Relaxed structures: P-3m1 La2O2S(01-11) on R-3m RbHoSe2(10-11)

2 cells of La2O2S(01-11) on 2 of RbHoSe2(10-11), with [11-2-3] along [01-1-1]; the film is strained by +3.3% and +2.9% in the plane and −1.8% along its normal. The learned potential PET-MAD placed the film on the substrate, for up to three pairs of terminations. DFT then relaxed up to 6 Å on each side of the interface, with the rest of the substrate held and the rest of the film rigid, and the same atoms of each slab alone.

The interface (12 Ho, 24 La, 24 O, 12 Rb, 12 S and 24 Se atoms), relaxed in r2SCAN+rVV10:
108
Lattice="-2.0881 7.9901 0 -8.3524 0 0 0 0 53.76" pbc="T T F"
Rb -6.292 4.958 7.345
Se -8.326 7.368 8.327
Se -4.198 7.303 8.366
Ho -8.366 0.72 9.512
Ho -4.161 0.765 9.55
Se -6.28 2.662 10.249
Se -2.074 2.602 10.305
Rb -8.403 5.183 11.002
Rb -4.124 5.164 11.025
Se -6.275 7.731 12.11
Se -2.077 7.738 12.101
Ho -2.086 1.547 12.972
Ho -6.265 1.567 12.963
Se -8.352 3.255 13.947
Se -4.176 3.255 13.947
Rb -6.264 5.807 14.777
Rb -2.088 5.807 14.777
Se -6.264 0.369 15.607
Se -2.088 0.369 15.607
Ho -8.352 2.085 16.565
Ho -4.176 2.085 16.565
Se -6.264 3.801 17.523
Se -2.088 3.801 17.523
Rb -8.352 6.353 18.353
Rb -4.176 6.353 18.353
Se -8.352 0.915 19.183
Se -4.176 0.915 19.183
Ho -6.264 2.631 20.14
Ho -2.088 2.631 20.14
Se -8.352 4.347 21.098
Se -4.176 4.347 21.098
Rb -6.264 6.899 21.928
Rb -2.088 6.899 21.928
Se -6.264 1.461 22.758
Se -2.088 1.461 22.758
Ho -8.346 3.18 23.735
Ho -4.183 3.216 23.686
Se -2.071 4.859 24.64
Se -6.282 4.907 24.678
Rb -8.471 7.439 25.452
Rb -4.052 7.427 25.457
Se -4.186 2.078 26.28
Se -8.349 1.933 26.531
Ho -2.079 3.69 27.343
Ho -6.279 3.69 27.36
Se -8.384 5.412 28.128
Se -4.151 5.388 28.147
Rb -6.253 7.708 28.138
O -6.262 3.227 29.524
O -2.096 3.233 29.505
La -8.368 2.231 30.287
La -4.164 2.343 30.397
S -8.343 7.977 30.548
S -4.185 7.987 30.547
La -2.074 5.599 30.564
La -6.297 5.466 30.692
O -8.349 4.411 31.39
O -4.192 4.434 31.43
O -8.361 1.77 32.655
O -4.175 1.794 32.693
La -6.275 0.665 33.373
La -2.085 0.656 33.371
S -6.274 6.273 33.532
S -2.089 6.282 33.502
La -8.368 3.939 33.733
La -4.172 3.96 33.769
O -6.276 2.849 34.457
O -2.086 2.848 34.462
O -6.269 0.143 35.739
O -2.093 0.143 35.739
La -6.27 7.03 36.458
La -2.094 7.03 36.458
S -8.357 4.681 36.627
S -4.181 4.681 36.627
La -6.269 2.331 36.797
La -2.093 2.331 36.797
O -8.357 1.229 37.516
O -4.181 1.229 37.516
O -6.269 6.509 38.807
O -2.093 6.509 38.807
La -8.358 5.406 39.525
La -4.181 5.406 39.525
S -6.269 3.057 39.695
S -2.093 3.057 39.695
La -8.357 0.707 39.864
La -4.181 0.707 39.864
O -8.357 7.595 40.583
O -4.181 7.595 40.583
O -8.357 4.885 41.874
O -4.181 4.885 41.874
La -6.269 3.809 42.536
La -2.093 3.809 42.536
S -8.353 1.459 42.737
S -4.177 1.459 42.737
La -8.355 7.092 42.955
La -4.178 7.092 42.955
O -6.268 5.985 43.631
O -2.091 5.985 43.631
O -6.268 3.272 44.819
O -2.092 3.272 44.819
La -8.355 2.251 45.529
La -4.179 2.251 45.529
La -6.263 5.453 45.928
La -2.086 5.453 45.928
S -8.356 7.909 45.863
S -4.18 7.909 45.863
O -8.353 4.396 46.382
O -4.177 4.396 46.382

The strained slab of P-3m1 La2O2S(01-11) alone (24 La, 24 O and 12 S atoms), relaxed in r2SCAN+rVV10:
60
Lattice="-2.0881 7.9901 0 -8.3524 0 0 0 0 30.24" pbc="T T F"
O -6.267 3.405 6.878
O -2.091 3.405 6.878
La -8.356 2.352 7.338
La -4.18 2.352 7.338
S -8.356 7.875 7.389
S -4.18 7.875 7.389
La -6.268 5.565 7.736
La -2.092 5.565 7.736
O -8.356 4.534 8.442
O -4.18 4.534 8.442
O -8.355 1.793 9.629
O -4.179 1.793 9.629
La -6.267 0.687 10.311
La -2.091 0.687 10.311
S -6.267 6.324 10.536
S -2.091 6.324 10.536
La -8.356 3.981 10.733
La -4.18 3.981 10.733
O -6.268 2.879 11.406
O -2.091 2.879 11.406
O -6.267 0.206 12.697
O -2.091 0.206 12.697
La -6.268 7.094 13.416
La -2.091 7.094 13.416
S -8.355 4.745 13.585
S -4.178 4.745 13.585
La -6.267 2.395 13.755
La -2.091 2.395 13.755
O -8.355 1.292 14.474
O -4.179 1.292 14.474
O -6.267 6.572 15.764
O -2.091 6.572 15.764
La -8.356 5.47 16.483
La -4.179 5.47 16.483
S -6.267 3.121 16.652
S -2.09 3.121 16.652
La -8.355 0.771 16.822
La -4.179 0.771 16.822
O -8.355 7.658 17.541
O -4.179 7.658 17.541
O -8.355 4.949 18.831
O -4.179 4.949 18.831
La -6.267 3.872 19.494
La -2.091 3.872 19.494
S -8.351 1.522 19.695
S -4.175 1.522 19.695
La -8.353 7.155 19.913
La -4.176 7.155 19.913
O -6.266 6.049 20.589
O -2.089 6.049 20.589
O -6.266 3.335 21.777
O -2.09 3.335 21.777
La -8.353 2.314 22.486
La -4.177 2.314 22.486
S -8.354 7.972 22.821
S -4.178 7.972 22.821
La -6.26 5.516 22.886
La -2.084 5.516 22.886
O -8.351 4.459 23.34
O -4.175 4.459 23.34
